Relaxed structures from a DFT study of these cases:
- an O vacancy near the interface of amorphous HfO2 on amorphous InGaZn4O7
- an O vacancy with added 2 F near the interface of amorphous HfO2 on amorphous InGaZn4O7

They can include metastable forms and reference structures, such as a clean host or a free molecule. Learned potentials proposed many of the starting structures, and made any amorphous part.

A periodic cell (F2Ga11Hf40In11O156Zn44), relaxed in r2SCAN:
264
Lattice="11 0 0 0 11 0 0 0 26.5684" pbc="T T T"
O 4.377 8.595 0.135
O 10.942 7.104 0.557
O 2.941 6.461 0.657
In 1.475 2.509 0.838
O 6.756 8.948 0.925
O 9.705 9.481 0.885
Zn 7.328 7.093 1.114
Zn 0.135 10.78 1.05
O 6.165 5.533 1.317
Zn 5.899 1.771 1.431
O 1.853 9.951 1.437
O 1.289 4.467 1.474
Zn 2.852 8.35 1.454
O 5.162 10.959 1.527
In 7.974 10.491 1.594
O 10.856 1.565 2.017
Zn 4.418 6.004 1.969
Zn 3.313 0.041 2.135
Zn 10.159 7.917 2.183
O 7.798 1.425 2.308
O 2.626 1.844 2.462
Zn 5.521 9.125 2.515
O 5.405 3.215 2.59
O 8.895 4.113 2.662
Zn 6.92 4.349 2.692
Ga 9.295 2.348 2.764
O 8.416 7.243 2.781
O 4.222 7.783 2.878
Zn 1.471 5.162 3.219
O 3.453 5.394 3.6
O 0.11 6.495 3.65
O 7.032 9.942 3.584
Zn 0.982 1.824 3.702
In 3.735 3.191 3.735
O 10.251 9.161 3.912
O 3.974 10.569 3.997
In 9.04 5.694 4.108
Zn 5.769 0.207 4.398
O 1.716 3.503 4.431
Zn 8.197 8.679 4.449
O 9.95 1.865 4.505
O 7.09 4.867 4.619
Ga 3.599 7.019 4.61
O 2.182 8.348 4.556
Zn 10.134 10.931 4.709
Ga 0.401 7.944 4.766
O 5.028 2.04 5.035
O 1.264 0.287 5.071
Ga 2.73 10.02 5.162
Zn 6.371 3.342 5.466
O 8.267 7.188 5.661
O 5.033 7.362 5.718
O 10.04 4.941 5.848
Zn 1.038 4.67 5.897
Zn 9.554 3.046 6.095
Zn 6.518 6.131 6.082
O 8.877 10.385 6.088
O 2.37 6.084 6.197
O 5.98 10.812 6.4
Ga 1.191 1.335 6.624
O 0.098 7.937 6.577
O 7.76 2.404 6.727
Zn 4.681 1.304 6.779
Zn 5.303 8.938 6.829
Ga 7.663 0.485 6.92
O 0.456 2.975 6.909
O 5.349 4.476 6.864
O 3.259 9.474 6.886
In 9.459 6.561 7.299
Zn 10.168 9.557 7.345
O 2.858 1.114 7.383
Zn 3.721 5.323 7.41
Zn 2.013 7.678 7.53
O 0.125 0.261 7.685
O 7.617 5.534 7.967
In 6.574 3.665 8.426
O 6.266 8.341 8.434
O 5.227 2.018 8.526
Ga 2.672 10.455 8.48
O 7.691 0.256 8.732
Zn 0.638 3.879 8.695
O 10.7 5.578 8.685
O 3.522 6.89 8.715
O 9.374 8.375 8.73
O 2.595 4.153 8.867
O 1.493 9.068 8.892
Zn 3.313 2.373 9.206
Ga 0.244 0.916 9.414
Zn 5.754 0.51 9.601
In 6.736 6.496 9.602
O 4.191 10.251 9.628
Zn 4.569 8.316 9.691
O 2.048 0.809 9.806
O 10.655 2.584 9.766
In 7.706 9.348 9.83
O 5.368 4.916 10.038
In 10.909 8.923 10.269
O 10.093 10.872 10.335
Zn 8.28 1.35 10.374
O 7.369 3.124 10.417
In 3.318 5.559 10.359
Ga 10.264 5.934 10.406
O 8.435 6.108 10.869
O 6.264 8.04 10.969
O 6.92 0.001 11.088
O 4.036 2.156 11.068
O 0.54 7.096 11.065
Zn 5.57 3.367 11.373
In 3.332 0.057 11.541
O 3.762 7.351 11.521
O 9.005 8.861 11.497
Zn 8.469 4.26 11.612
O 10.474 4.564 11.63
Zn 10.777 2.645 11.723
Zn 2.092 8.139 12.047
O 1.547 9.963 11.956
O 2.504 4.734 12.108
O 9.104 1.585 12.212
Zn 9.509 10.626 12.236
Zn 2.72 2.722 12.428
Zn 8.24 7.41 12.511
Ga 5.171 8.001 12.611
O 4.726 9.81 12.608
Zn 0.769 5.563 12.829
Zn 6.422 10.75 12.936
O 0.987 1.932 12.997
O 5.185 3.997 13.21
O 6.515 6.965 13.435
O 3.642 0.966 13.499
O 8.275 4.034 13.569
O 1.522 7.249 13.64
O 6.468 1.602 13.709
Ga 8.215 2.167 13.745
Zn 1.038 10.936 13.746
Zn 3.539 5.007 13.791
O 9.487 6.696 13.895
O 10.226 9.928 13.872
Zn 6.544 5.045 13.988
Zn 10.795 8.083 14.25
O 7.176 9.512 14.269
O 2.946 3.213 14.442
O 0.198 4.565 14.39
O 4.502 8.154 14.616
Zn 4.062 10.258 14.585
Hf 4.778 2.219 14.7
O 2.164 9.765 14.944
Hf 1.069 2.801 15.011
O 9.106 1.289 15.055
Hf 9.402 5.186 15.187
Hf 2.549 7.72 15.385
Hf 8.754 10.208 15.377
O 3.109 5.775 15.497
Hf 6.535 7.765 15.537
O 0.919 0.92 15.605
O 7.308 5.795 15.631
O 4.8 0.662 16.014
F 10.209 3.184 16.03
F 7.902 3.584 16.057
O 5.055 3.749 16.095
O 0.615 7.684 16.073
O 8.424 8.253 16.182
O 10.318 9.829 16.57
O 7.608 0.335 16.664
O 1.808 3.362 16.852
Hf 1.31 10.311 16.884
O 5.385 6.544 17.017
O 5.825 9.07 16.974
O 9.727 5.849 17.058
Hf 8.824 1.978 17.168
Hf 3.365 4.648 17.176
O 2.882 8.757 17.165
Hf 6.552 4.746 17.425
Hf 10.148 7.878 17.456
Hf 5.848 0.029 17.671
O 1.952 0.711 18.105
O 10.164 0.898 18.213
Hf 4.447 7.929 18.177
O 7.366 2.87 18.287
O 10.168 3.41 18.399
O 2.976 6.243 18.382
O 4.896 4.3 18.549
Hf 0.908 2.321 18.551
O 0.451 9.234 18.607
O 7.637 5.839 18.773
O 8.803 8.619 18.927
O 4.695 9.878 18.966
O 7.423 0.236 19.088
O 5.098 1.514 19.206
O 2.3 3.809 19.249
O 0.159 6.646 19.189
Hf 9.522 5.107 19.25
Hf 9.286 10.573 19.584
O 5.595 7.428 19.831
Hf 4.172 3.236 20.126
Hf 1.779 5.667 20.122
Hf 7.191 2.008 20.31
Hf 7.641 7.681 20.287
Hf 1.094 8.857 20.417
O 0.623 2 20.533
O 8.534 3.717 20.546
O 2.389 10.361 20.603
Hf 4.364 10.988 20.566
O 2.674 7.557 20.686
O 8.98 1.175 20.785
O 10.898 4.671 20.823
O 8.941 6.42 20.986
O 10.834 10.361 21.037
O 5.871 3.401 21.138
O 3.341 1.682 21.206
O 3.542 4.987 21.227
O 8.323 9.524 21.286
O 6.147 0.535 21.454
Hf 9.987 2.768 21.579
Hf 4.68 7.35 21.68
Hf 1.572 0.768 21.883
O 4.697 9.437 21.877
O 10.955 7.955 22.036
O 6.69 7.979 22.163
O 1.384 5.894 22.348
Hf 10.172 5.894 22.523
O 5.75 5.868 22.642
O 7.825 2.479 22.72
Hf 6.577 10.033 22.718
O 1.69 3.168 22.917
Hf 9.898 9.84 22.864
O 10.808 1.145 22.963
Hf 6.547 4.045 22.991
O 1.544 9.717 23.005
Hf 2.903 4.606 23.16
O 10.273 3.921 23.255
O 3.573 7.301 23.376
Hf 1.541 7.685 23.443
O 8.255 5.456 23.482
O 4.608 3.463 23.639
O 8.28 10.845 23.574
O 2.379 0.95 23.802
O 8.859 8.211 23.759
Hf 7.091 7.067 24.095
O 5.71 0.576 24.247
Hf 0.491 2.457 24.509
O 10.962 6.713 24.488
O 6.059 8.882 24.509
Hf 7.749 1.476 24.662
O 10.742 9.686 24.777
Hf 4.059 1.86 24.865
Zn 9.107 4.12 24.949
O 2.449 5.658 24.854
O 7.16 3.549 25.002
Hf 1.821 10.411 25.027
O 9.525 2.071 25.157
O 5.588 6.099 25.256
O 2.127 8.393 25.273
Hf 3.898 7.141 25.475
O 2.372 2.918 25.551
Hf 9.841 8.085 25.654
O 3.648 0.011 25.79
O 10.961 4.098 25.766
O 8.171 7.006 25.914
O 0.809 0.88 26.058
Hf 5.545 10.163 26.075
O 7.265 0.366 26.331
Zn 5.885 4.383 26.278
O 5.071 2.592 26.402
Hf 1.084 5.636 26.407

A periodic cell (F2Ga11Hf40In11O156Zn44), relaxed in r2SCAN:
264
Lattice="11 0 0 0 11 0 0 0 26.5684" pbc="T T T"
O 4.378 8.616 0.143
O 10.946 7.115 0.555
O 2.948 6.478 0.661
In 1.471 2.515 0.848
O 6.764 8.966 0.918
O 9.711 9.494 0.877
Zn 7.332 7.108 1.113
Zn 0.149 10.784 1.057
O 6.171 5.546 1.32
Zn 5.904 1.788 1.425
O 1.298 4.478 1.481
Zn 2.854 8.364 1.456
O 1.852 9.959 1.495
O 5.162 10.976 1.532
In 7.983 10.507 1.588
O 10.859 1.572 2.026
Zn 4.421 6.014 1.967
Zn 3.319 0.055 2.155
Zn 10.166 7.928 2.179
O 7.798 1.435 2.323
O 2.627 1.857 2.475
Zn 5.532 9.141 2.508
O 5.408 3.23 2.59
O 8.902 4.12 2.668
Zn 6.927 4.361 2.693
Ga 9.299 2.356 2.775
O 8.424 7.253 2.78
O 4.238 7.797 2.877
Zn 1.475 5.173 3.226
O 3.457 5.414 3.613
O 0.117 6.506 3.649
O 7.046 9.951 3.581
Zn 0.987 1.838 3.715
In 3.74 3.208 3.739
O 10.26 9.171 3.907
O 3.993 10.575 4.009
In 9.049 5.704 4.111
Zn 5.79 0.236 4.377
O 1.724 3.52 4.444
Zn 8.209 8.682 4.444
O 9.96 1.872 4.514
O 7.098 4.874 4.621
Ga 3.627 7.044 4.6
O 2.195 8.349 4.57
Zn 10.146 10.935 4.719
Ga 0.408 7.955 4.762
O 5.034 2.054 5.035
O 1.276 0.293 5.082
Ga 2.742 10.027 5.167
Zn 6.377 3.352 5.468
O 8.275 7.194 5.664
O 5.054 7.374 5.716
Zn 1.049 4.683 5.918
O 10.052 4.952 5.851
Zn 9.566 3.061 6.101
Zn 6.532 6.134 6.091
O 8.904 10.386 6.106
O 2.382 6.09 6.258
O 6.012 10.835 6.382
Ga 1.195 1.345 6.634
O 0.099 7.936 6.569
O 7.774 2.414 6.73
Zn 4.686 1.3 6.772
Zn 5.368 8.975 6.755
Ga 7.693 0.496 6.927
O 0.462 2.984 6.92
O 5.362 4.493 6.87
O 3.296 9.482 6.882
In 9.47 6.569 7.306
O 2.864 1.122 7.392
Zn 3.72 5.293 7.45
Zn 10.199 9.553 7.37
Zn 2.011 7.662 7.537
O 0.137 0.268 7.698
O 7.635 5.525 7.973
In 6.588 3.652 8.42
O 6.358 8.345 8.361
O 5.242 2.01 8.512
Ga 2.671 10.453 8.464
O 7.716 0.26 8.738
Zn 0.655 3.877 8.714
O 10.702 5.569 8.695
O 3.537 6.901 8.817
O 9.42 8.364 8.754
O 2.621 4.142 8.856
O 1.492 9.061 8.858
Zn 3.326 2.357 9.212
Ga 0.248 0.905 9.433
Zn 4.652 8.363 9.484
Zn 5.758 0.525 9.618
In 6.736 6.465 9.605
O 4.203 10.252 9.594
O 2.053 0.78 9.821
O 10.681 2.577 9.784
In 7.733 9.333 9.805
O 5.373 4.876 10.021
In 10.975 8.917 10.322
Zn 8.277 1.34 10.382
O 7.375 3.111 10.412
In 3.336 5.511 10.405
Ga 10.252 5.927 10.412
O 10.115 10.843 10.357
O 8.418 6.12 10.885
O 6.077 7.995 10.885
O 4.068 2.097 11.056
O 0.548 7.063 11.087
O 6.915 10.959 11.084
Zn 5.582 3.332 11.373
In 3.327 0.002 11.529
O 8.963 8.843 11.5
Zn 8.437 4.259 11.626
O 10.417 4.55 11.638
Zn 10.779 2.643 11.745
O 1.572 9.832 11.91
O 2.363 4.585 12.019
O 3.733 6.907 12.04
Zn 2.151 8.034 12.127
O 9.091 1.573 12.21
Zn 9.461 10.609 12.237
Zn 2.72 2.654 12.418
Zn 8.282 7.393 12.557
Ga 5.172 7.94 12.614
O 4.693 9.734 12.58
Zn 0.726 5.534 12.838
Zn 6.376 10.726 12.929
O 0.978 1.863 12.997
O 5.168 4.011 13.174
O 6.549 6.985 13.445
O 3.64 0.924 13.487
O 8.24 4.029 13.581
Zn 3.508 5.11 13.603
O 6.444 1.598 13.673
Ga 8.194 2.161 13.738
O 1.455 7.207 13.705
Zn 1.026 10.91 13.742
O 9.498 6.678 13.93
O 10.217 9.922 13.862
Zn 6.508 5.048 14.005
Zn 10.784 8.087 14.307
O 7.164 9.534 14.274
O 2.953 3.23 14.401
O 0.161 4.512 14.384
Zn 4.058 10.245 14.607
Hf 4.766 2.236 14.679
O 4.519 8.204 14.702
O 2.142 9.738 14.925
Hf 1.091 2.786 15.002
O 9.097 1.301 15.05
Hf 9.391 5.162 15.208
O 3.146 5.772 15.413
Hf 2.552 7.711 15.409
Hf 8.745 10.222 15.374
O 0.94 0.912 15.608
O 7.295 5.801 15.639
Hf 6.522 7.778 15.553
O 4.795 0.68 16.01
F 10.249 3.147 16.078
F 7.944 3.608 16.077
O 5.095 3.75 16.067
O 0.629 7.697 16.132
O 8.423 8.265 16.178
O 10.314 9.838 16.558
O 7.598 0.35 16.657
O 1.843 3.368 16.838
Hf 1.306 10.314 16.89
O 5.371 6.552 17.024
O 5.846 9.078 17.012
Hf 3.391 4.671 17.101
O 9.722 5.853 17.068
Hf 8.818 1.977 17.182
O 2.879 8.789 17.178
Hf 6.558 4.762 17.436
Hf 10.13 7.894 17.463
Hf 5.843 0.047 17.672
O 1.949 0.72 18.108
O 10.17 0.91 18.21
Hf 4.44 7.947 18.187
O 7.369 2.898 18.297
O 2.958 6.245 18.323
O 10.171 3.424 18.433
Hf 0.916 2.34 18.544
O 4.885 4.308 18.522
O 0.407 9.274 18.627
O 7.635 5.864 18.783
O 8.784 8.644 18.926
O 4.691 9.899 18.971
O 7.439 0.273 19.077
O 5.098 1.53 19.206
O 0.157 6.676 19.197
O 2.287 3.816 19.264
Hf 9.52 5.124 19.26
Hf 9.299 10.589 19.585
O 5.595 7.442 19.832
Hf 4.167 3.254 20.109
Hf 1.787 5.684 20.093
Hf 7.193 2.026 20.319
Hf 7.637 7.699 20.288
Hf 1.093 8.866 20.415
O 0.629 2.011 20.531
Hf 4.361 0.006 20.566
O 8.53 3.743 20.566
O 2.697 7.577 20.626
O 2.388 10.373 20.592
O 8.988 1.195 20.784
O 10.902 4.691 20.826
O 8.947 6.445 20.987
O 10.84 10.379 21.048
O 5.863 3.422 21.131
O 3.338 1.7 21.203
O 3.55 5.022 21.205
O 8.325 9.543 21.289
O 6.149 0.547 21.45
Hf 10 2.785 21.571
Hf 4.675 7.371 21.676
Hf 1.572 0.775 21.875
O 4.691 9.456 21.881
O 10.954 7.984 22.045
O 6.686 7.999 22.163
O 1.391 5.935 22.334
Hf 10.18 5.907 22.516
O 5.74 5.888 22.646
O 7.807 2.485 22.718
Hf 6.567 10.052 22.724
O 1.704 3.222 22.936
Hf 9.883 9.858 22.859
O 10.814 1.17 22.96
Hf 6.548 4.064 22.982
O 1.583 9.734 23.001
Hf 2.922 4.658 23.146
O 10.274 3.936 23.252
O 3.56 7.31 23.369
O 8.253 5.474 23.474
Hf 1.529 7.71 23.458
O 4.611 3.488 23.641
O 8.273 10.861 23.581
O 2.369 0.988 23.8
O 8.848 8.233 23.765
Hf 7.089 7.081 24.093
O 5.706 0.589 24.247
Hf 0.502 2.48 24.505
O 10.957 6.723 24.488
O 6.045 8.893 24.513
Hf 7.748 1.501 24.662
O 10.756 9.684 24.756
Hf 4.054 1.889 24.864
Zn 9.112 4.139 24.945
O 2.451 5.678 24.858
O 7.165 3.572 24.998
Hf 1.825 10.434 25.013
O 9.528 2.087 25.149
O 5.586 6.119 25.26
O 2.132 8.417 25.283
Hf 3.899 7.166 25.474
O 2.373 2.928 25.574
Hf 9.84 8.096 25.651
O 3.645 0.031 25.787
O 10.962 4.113 25.769
O 8.173 7.013 25.913
O 0.808 0.884 26.061
Hf 5.543 10.185 26.073
O 7.259 0.394 26.337
Zn 5.89 4.403 26.273
O 5.079 2.611 26.398
Hf 1.089 5.643 26.412

A periodic cell (F2Ga11Hf40In11O156Zn44), relaxed in r2SCAN:
264
Lattice="11 0 0 0 11 0 0 0 26.5684" pbc="T T T"
O 4.389 8.636 0.143
O 10.933 7.132 0.56
O 2.948 6.497 0.678
In 1.471 2.532 0.849
O 6.778 8.982 0.899
O 9.715 9.514 0.873
Zn 7.343 7.12 1.113
Zn 0.154 10.799 1.066
O 6.18 5.558 1.312
Zn 5.896 1.81 1.421
O 1.298 4.491 1.49
Zn 2.867 8.381 1.465
O 1.871 9.982 1.465
O 5.174 10.992 1.518
In 7.986 10.529 1.576
O 10.861 1.586 2.027
Zn 4.427 6.011 1.968
Zn 3.332 0.073 2.151
Zn 10.158 7.939 2.187
O 7.797 1.457 2.303
O 2.63 1.87 2.475
Zn 5.552 9.152 2.492
O 5.388 3.263 2.564
O 8.897 4.13 2.684
Zn 6.922 4.373 2.702
Ga 9.299 2.366 2.78
O 8.42 7.261 2.788
O 4.264 7.805 2.871
Zn 1.48 5.175 3.242
O 3.462 5.428 3.623
O 7.063 9.959 3.57
Zn 0.992 1.847 3.716
In 3.745 3.215 3.748
O 0.114 6.496 3.655
O 10.285 9.165 3.901
O 3.998 10.575 3.998
In 9.041 5.714 4.129
Zn 5.799 0.228 4.373
O 9.968 1.869 4.513
O 1.732 3.524 4.455
Zn 8.219 8.701 4.476
O 7.085 4.88 4.631
Ga 3.662 7.061 4.588
O 2.211 8.337 4.569
Zn 10.17 10.931 4.709
Ga 0.421 7.941 4.765
O 5.05 2.053 5.022
O 1.289 0.291 5.076
Ga 2.755 10.021 5.163
Zn 6.387 3.353 5.494
O 8.276 7.192 5.681
O 5.064 7.37 5.731
Zn 1.048 4.678 5.939
O 10.049 4.947 5.864
Zn 9.573 3.054 6.108
Zn 6.535 6.124 6.125
O 8.908 10.362 6.074
O 2.374 6.068 6.311
O 6.025 10.821 6.374
Ga 1.204 1.339 6.633
O 0.099 7.913 6.565
O 7.783 2.404 6.717
Zn 4.691 1.285 6.752
Zn 5.372 8.966 6.784
Ga 7.711 0.49 6.903
O 0.468 2.976 6.929
O 5.359 4.476 6.897
O 3.321 9.483 6.872
In 9.47 6.551 7.33
Zn 10.216 9.54 7.35
O 2.873 1.114 7.388
Zn 3.719 5.273 7.494
Zn 2.002 7.612 7.568
O 0.131 0.263 7.682
O 7.624 5.514 7.995
O 6.35 8.315 8.397
O 5.256 1.978 8.492
In 6.579 3.633 8.456
Ga 2.685 10.427 8.454
O 7.757 0.246 8.708
Zn 0.659 3.863 8.731
O 10.686 5.541 8.734
O 9.439 8.351 8.731
O 1.494 9.041 8.829
O 2.623 4.111 8.892
O 3.54 6.854 8.886
Zn 3.34 2.325 9.204
Ga 0.253 0.89 9.42
Zn 4.655 8.322 9.534
Zn 5.771 0.48 9.569
O 4.209 10.215 9.587
In 6.734 6.41 9.659
O 2.056 0.741 9.81
O 10.684 2.557 9.794
In 7.759 9.303 9.756
O 5.388 4.807 10.081
In 10.992 8.894 10.312
O 10.133 10.817 10.347
Zn 8.277 1.309 10.386
O 7.401 3.078 10.425
In 3.355 5.436 10.468
Ga 10.274 5.891 10.468
O 8.432 6.073 10.919
O 6.064 7.917 10.945
O 4.09 2.05 11.027
O 6.922 10.882 11.015
O 0.564 7.055 11.082
Zn 5.641 3.191 11.459
O 8.958 8.812 11.471
In 3.333 10.969 11.517
Zn 8.453 4.215 11.671
O 10.445 4.513 11.7
Zn 10.764 2.584 11.755
O 1.594 9.761 11.896
O 2.346 4.524 12.087
O 3.722 6.812 12.126
Zn 2.126 7.941 12.148
O 9.08 1.546 12.238
Zn 9.421 10.591 12.194
Zn 2.787 2.599 12.429
Zn 8.231 7.397 12.548
O 4.649 9.66 12.573
Ga 5.157 7.87 12.666
Zn 6.331 10.674 12.845
O 1.019 1.802 12.953
Zn 0.698 5.405 12.963
O 5.155 3.979 13.229
O 6.391 1.569 13.374
O 3.708 0.926 13.466
O 6.535 6.885 13.516
O 8.256 4.001 13.614
Zn 3.501 5.091 13.668
O 1.421 7.109 13.744
Zn 1.024 10.859 13.665
Ga 8.119 2.131 13.79
O 10.227 9.878 13.799
O 9.515 6.675 13.867
Zn 6.556 4.962 14.012
O 7.123 9.412 14.137
Zn 10.795 8.075 14.248
O 2.99 3.16 14.422
O 0.069 4.352 14.553
Zn 4.031 10.247 14.552
Hf 4.886 2.258 14.714
O 4.486 8.132 14.697
O 2.146 9.717 14.879
O 9.088 1.201 15.044
Hf 1.159 2.701 14.959
Hf 8.691 10.13 15.223
Hf 9.386 5.282 15.277
Hf 2.531 7.702 15.431
O 0.868 0.859 15.549
O 3.007 5.739 15.476
F 6.916 2.592 15.593
Hf 6.452 7.695 15.576
O 7.322 5.566 15.739
O 4.717 0.649 15.993
O 0.584 7.9 16.14
O 8.375 8.194 16.105
F 9.228 3.435 16.197
O 4.89 3.804 16.173
O 7.401 0.107 16.45
O 10.155 9.939 16.578
O 1.767 3.277 16.811
Hf 1.226 10.294 16.827
O 5.337 6.561 17.008
O 5.752 9.032 16.966
Hf 8.491 1.714 17.094
O 9.775 6.003 17.114
Hf 3.28 4.607 17.155
O 2.826 8.777 17.201
Hf 6.463 4.777 17.53
Hf 10.036 8.012 17.458
Hf 5.736 10.991 17.604
O 1.888 0.662 18.044
O 10.072 1.106 18.18
O 7.369 3.036 18.185
Hf 4.375 7.913 18.209
O 2.924 6.254 18.348
O 10.476 3.718 18.402
Hf 0.88 2.33 18.538
O 4.826 4.37 18.613
O 0.223 9.434 18.653
O 7.528 0.493 18.802
O 7.62 5.917 18.791
O 8.659 8.728 18.872
O 4.681 9.869 18.968
O 5.073 1.536 19.178
O 2.309 3.807 19.23
Hf 9.542 5.175 19.262
O 0.24 6.879 19.337
Hf 9.363 10.621 19.544
O 5.569 7.443 19.835
Hf 4.145 3.246 20.146
Hf 1.8 5.686 20.111
Hf 7.203 2.063 20.251
Hf 7.612 7.713 20.272
O 8.569 3.716 20.45
Hf 1.034 8.794 20.363
Hf 4.332 0.001 20.543
O 0.609 2.004 20.54
O 2.718 7.591 20.623
O 2.365 10.335 20.557
O 8.962 1.181 20.767
O 10.892 4.746 20.856
O 8.947 6.491 20.989
O 10.846 10.374 21.044
O 5.883 3.431 21.113
O 3.321 1.672 21.221
O 3.529 5.008 21.219
O 8.328 9.576 21.237
O 6.19 0.532 21.336
Hf 9.984 2.786 21.576
Hf 4.665 7.416 21.686
Hf 1.555 0.726 21.862
O 4.678 9.497 21.892
O 6.681 8.04 22.148
O 10.952 8.021 22.063
O 1.4 5.976 22.349
Hf 10.183 5.935 22.517
O 5.744 5.916 22.627
O 7.845 2.538 22.682
Hf 6.573 10.092 22.691
Hf 9.873 9.881 22.849
O 10.802 1.171 22.948
O 1.702 3.271 22.953
Hf 6.545 4.092 22.972
O 1.616 9.761 23.019
O 10.268 3.95 23.244
Hf 2.919 4.694 23.17
O 3.558 7.322 23.381
O 8.25 5.499 23.456
Hf 1.526 7.744 23.472
O 4.614 3.511 23.625
O 8.268 10.894 23.554
O 2.328 1.024 23.804
O 8.838 8.265 23.76
Hf 7.088 7.109 24.084
O 5.716 0.622 24.191
Hf 0.515 2.486 24.494
O 10.952 6.746 24.494
O 6.048 8.92 24.495
Hf 7.748 1.526 24.649
O 10.76 9.695 24.74
Hf 4.052 1.91 24.845
Zn 9.123 4.151 24.932
O 2.447 5.699 24.885
O 7.17 3.593 24.976
Hf 1.83 10.455 25.028
O 9.53 2.101 25.134
O 5.584 6.135 25.248
O 2.134 8.435 25.298
Hf 3.897 7.18 25.487
O 2.387 2.941 25.58
Hf 9.836 8.118 25.65
O 3.666 0.048 25.756
O 10.973 4.122 25.765
O 8.17 7.03 25.902
O 0.807 0.903 26.066
Hf 5.555 10.197 26.056
O 7.268 0.404 26.307
Zn 5.899 4.419 26.265
O 5.099 2.617 26.37
Hf 1.082 5.66 26.428
